Relaxed structures: Fm-3m KH(100) on Cmcm Ta3N5(001)

5 cells of KH(100) on 4 of Ta3N5(001), with [011] along [100]; the film is strained by +3.0% and −2.6% in the plane and +0.0% along its normal. The learned potential PET-MAD placed the film on the substrate, for up to three pairs of terminations. DFT then relaxed up to 6 Å on each side of the interface, with the rest of the substrate held and the rest of the film rigid, and the same atoms of each slab alone.

The interface (35 H, 35 K, 100 N and 60 Ta atoms), relaxed in r2SCAN+rVV10:
230
Lattice="3.874 0 0 0 20.4808 0 0 0 57.6" pbc="T T F"
N 1.934 2.02 7.188
N 3.871 7.14 7.188
N 1.934 12.26 7.188
N 3.871 17.38 7.188
Ta 3.871 1.461 7.454
Ta 1.934 6.581 7.454
Ta 3.871 11.702 7.454
Ta 1.934 16.822 7.454
N 1.935 4.817 7.911
N 3.872 9.937 7.911
N 1.935 15.057 7.911
N 3.872 20.177 7.911
Ta 1.936 3.241 9.014
Ta 3.873 8.361 9.014
Ta 1.936 13.481 9.014
Ta 3.873 18.601 9.014
N 3.873 2.507 9.123
N 1.936 7.627 9.123
N 3.873 12.748 9.123
N 1.936 17.868 9.123
N 1.939 4.658 10.521
N 0.002 9.778 10.521
N 1.939 14.898 10.521
N 0.002 20.018 10.521
N 1.937 1.987 10.925
N 3.873 7.107 10.925
N 1.937 12.227 10.925
N 3.873 17.347 10.925
Ta 0.002 1.381 11.123
Ta 1.94 6.501 11.123
Ta 0.002 11.621 11.123
Ta 1.94 16.741 11.123
Ta 1.937 3.752 12.335
Ta 0 8.872 12.335
Ta 1.937 13.992 12.335
Ta 0 19.112 12.335
N 0 3.158 12.475
N 1.937 8.278 12.475
N 0 13.398 12.475
N 1.937 18.518 12.475
N 0 0.482 12.943
N 1.937 5.602 12.943
N 0 10.722 12.943
N 1.937 15.842 12.943
Ta 0 2.016 14.287
N 1.937 2.694 14.287
Ta 1.937 7.136 14.287
N 0 7.814 14.287
Ta 0 12.257 14.287
N 1.937 12.934 14.287
Ta 1.937 17.377 14.287
N 0 18.054 14.287
N 0 0.482 15.631
N 1.937 5.602 15.631
N 0 10.722 15.631
N 1.937 15.842 15.631
N 0 3.158 16.098
N 1.937 8.278 16.098
N 0 13.398 16.098
N 1.937 18.518 16.098
Ta 1.937 3.752 16.238
Ta 0 8.872 16.238
Ta 1.937 13.992 16.238
Ta 0 19.112 16.238
Ta 0 1.369 17.471
Ta 1.937 6.489 17.471
Ta 0 11.609 17.471
Ta 1.937 16.729 17.471
N 1.937 1.963 17.611
N 0 7.083 17.611
N 1.937 12.203 17.611
N 0 17.323 17.611
N 1.937 4.639 18.079
N 0 9.759 18.079
N 1.937 14.879 18.079
N 0 19.999 18.079
N 0 2.426 19.423
Ta 1.937 3.104 19.423
N 1.937 7.547 19.423
Ta 0 8.224 19.423
N 0 12.667 19.423
Ta 1.937 13.344 19.423
N 1.937 17.787 19.423
Ta 0 18.464 19.423
N 1.937 4.639 20.767
N 0 9.759 20.767
N 1.937 14.879 20.767
N 0 19.999 20.767
N 1.937 1.963 21.234
N 0 7.083 21.234
N 1.937 12.203 21.234
N 0 17.323 21.234
Ta 0 1.369 21.374
Ta 1.937 6.489 21.374
Ta 0 11.609 21.374
Ta 1.937 16.729 21.374
Ta 1.937 3.752 22.607
Ta 0 8.872 22.607
Ta 1.937 13.992 22.607
Ta 0 19.112 22.607
N 0 3.158 22.747
N 1.937 8.278 22.747
N 0 13.398 22.747
N 1.937 18.518 22.747
N 0 0.482 23.215
N 1.937 5.602 23.215
N 0 10.722 23.215
N 1.937 15.842 23.215
Ta 0 2.016 24.559
N 1.937 2.694 24.559
Ta 1.937 7.136 24.559
N 0 7.814 24.559
Ta 0 12.257 24.559
N 1.937 12.934 24.559
Ta 1.937 17.377 24.559
N 0 18.054 24.559
N 0 0.482 25.903
N 1.937 5.602 25.903
N 0 10.722 25.903
N 1.937 15.842 25.903
N 0 3.158 26.37
N 1.937 8.278 26.37
N 0 13.398 26.37
N 1.937 18.518 26.37
Ta 1.937 3.752 26.51
Ta 0 8.872 26.51
Ta 1.937 13.992 26.51
Ta 0 19.112 26.51
Ta 3.874 1.388 27.716
Ta 1.937 6.506 27.721
Ta 0.001 11.619 27.713
Ta 1.937 16.745 27.713
N 1.937 1.966 27.888
N 0.001 7.093 27.884
N 1.938 12.214 27.893
N 0 17.331 27.896
N 1.936 4.647 28.346
N 1.938 14.897 28.344
N 0.001 20.014 28.345
N 0.001 9.778 28.352
N 3.873 2.477 29.673
N 1.939 7.616 29.661
N 0.002 12.734 29.658
Ta 1.939 13.41 29.746
N 1.938 17.865 29.67
Ta 1.936 3.161 29.756
Ta 0.002 8.3 29.781
Ta 0.001 18.545 29.751
N 1.94 4.618 31.086
N 0.002 9.714 31.147
N 1.94 14.907 31.075
N 3.87 20.006 31.096
Ta 0.002 11.54 31.339
Ta 3.871 1.333 31.395
Ta 1.94 6.431 31.351
Ta 1.94 16.716 31.376
N 1.934 1.894 31.52
N 0.003 6.948 31.458
N 1.939 12.141 31.478
N 0.002 17.268 31.515
K 0.004 14.577 32.979
K 0.007 4.152 33.068
H 0.004 11.864 33.146
K 1.927 19.547 33.061
H 3.872 1.338 33.31
H 1.941 6.423 33.271
H 1.94 16.681 33.311
K 0.008 8.386 33.679
K 1.942 11.771 34.414
H 1.945 9.473 35.108
K 1.98 1.551 35.721
H 0.049 19.821 35.923
H 0.037 3.547 35.958
K 1.98 17.86 36.202
K 1.968 5.628 36.307
H 0.023 12.413 36.318
H 0.035 15.966 36.51
H 0.031 7.215 36.638
K 0.004 9.676 36.733
K 1.968 14.208 36.661
H 1.978 1.562 39.219
K 0.041 3.61 39.219
H 1.978 5.658 39.219
K 0.041 7.706 39.219
H 1.978 9.754 39.219
K 0.041 11.802 39.219
H 1.978 13.85 39.219
K 0.041 15.898 39.219
H 1.978 17.946 39.219
K 0.041 19.994 39.219
K 1.978 1.562 42.032
H 0.041 3.61 42.032
K 1.978 5.658 42.032
H 0.041 7.706 42.032
K 1.978 9.754 42.032
H 0.041 11.802 42.032
K 1.978 13.85 42.032
H 0.041 15.898 42.032
K 1.978 17.946 42.032
H 0.041 19.994 42.032
H 1.978 1.562 44.845
K 0.041 3.61 44.845
H 1.978 5.658 44.845
K 0.041 7.706 44.845
H 1.978 9.754 44.845
K 0.041 11.802 44.845
H 1.978 13.85 44.845
K 0.041 15.898 44.845
H 1.978 17.946 44.845
K 0.041 19.994 44.845
K 1.988 1.569 47.65
H 0.04 3.612 47.653
K 1.988 5.665 47.65
H 0.04 7.708 47.653
K 1.988 9.761 47.65
H 0.04 11.804 47.653
K 1.988 13.857 47.65
H 0.04 15.9 47.653
K 1.988 17.954 47.65
H 0.04 19.996 47.653
H 1.973 1.56 50.414
H 1.973 5.656 50.414
H 1.973 9.752 50.414
H 1.973 13.848 50.414
H 1.973 17.944 50.414
K 0.041 3.609 50.462
K 0.041 7.705 50.462
K 0.041 11.801 50.462
K 0.041 15.897 50.462
K 0.041 19.994 50.462

The strained slab of Fm-3m KH(100) alone (35 H and 35 K atoms), relaxed in r2SCAN+rVV10:
70
Lattice="3.874 0 0 0 20.4808 0 0 0 30.24" pbc="T T F"
H 1.986 1.591 6.747
K 0.06 3.636 6.706
H 1.992 5.687 6.748
K 0.064 7.731 6.697
H 1.986 9.776 6.74
K 0.044 11.827 6.694
H 1.978 13.874 6.738
K 0.048 15.924 6.689
H 1.987 17.974 6.738
K 0.058 20.024 6.69
K 1.995 1.582 9.528
H 0.059 3.626 9.509
K 2.009 5.686 9.518
H 0.071 7.734 9.517
K 2.008 9.79 9.515
H 0.065 11.831 9.507
K 2.009 13.878 9.512
H 0.045 15.925 9.506
K 1.986 17.968 9.52
H 0.051 20.012 9.515
H 1.994 1.588 12.309
K 0.057 3.636 12.309
H 1.994 5.684 12.309
K 0.057 7.732 12.309
H 1.994 9.78 12.309
K 0.057 11.828 12.309
H 1.994 13.876 12.309
K 0.057 15.924 12.309
H 1.994 17.973 12.309
K 0.057 20.021 12.309
K 1.994 1.588 15.121
H 0.057 3.636 15.121
K 1.994 5.684 15.121
H 0.057 7.732 15.121
K 1.994 9.78 15.121
H 0.057 11.828 15.121
K 1.994 13.876 15.121
H 0.057 15.924 15.121
K 1.994 17.973 15.121
H 0.057 20.021 15.121
H 1.994 1.588 17.934
K 0.057 3.636 17.934
H 1.994 5.684 17.934
K 0.057 7.732 17.934
H 1.994 9.78 17.934
K 0.057 11.828 17.934
H 1.994 13.876 17.934
K 0.057 15.924 17.934
H 1.994 17.973 17.934
K 0.057 20.021 17.934
K 2.004 1.595 20.74
H 0.056 3.638 20.743
K 2.004 5.691 20.74
H 0.056 7.734 20.743
K 2.004 9.788 20.74
H 0.056 11.831 20.743
K 2.004 13.884 20.74
H 0.056 15.927 20.743
K 2.004 17.98 20.74
H 0.056 20.023 20.743
H 1.989 1.586 23.504
H 1.989 5.682 23.504
H 1.989 9.778 23.504
H 1.989 13.874 23.504
H 1.989 17.971 23.504
K 0.057 3.635 23.552
K 0.057 7.732 23.552
K 0.057 11.828 23.552
K 0.057 15.924 23.552
K 0.057 20.02 23.552
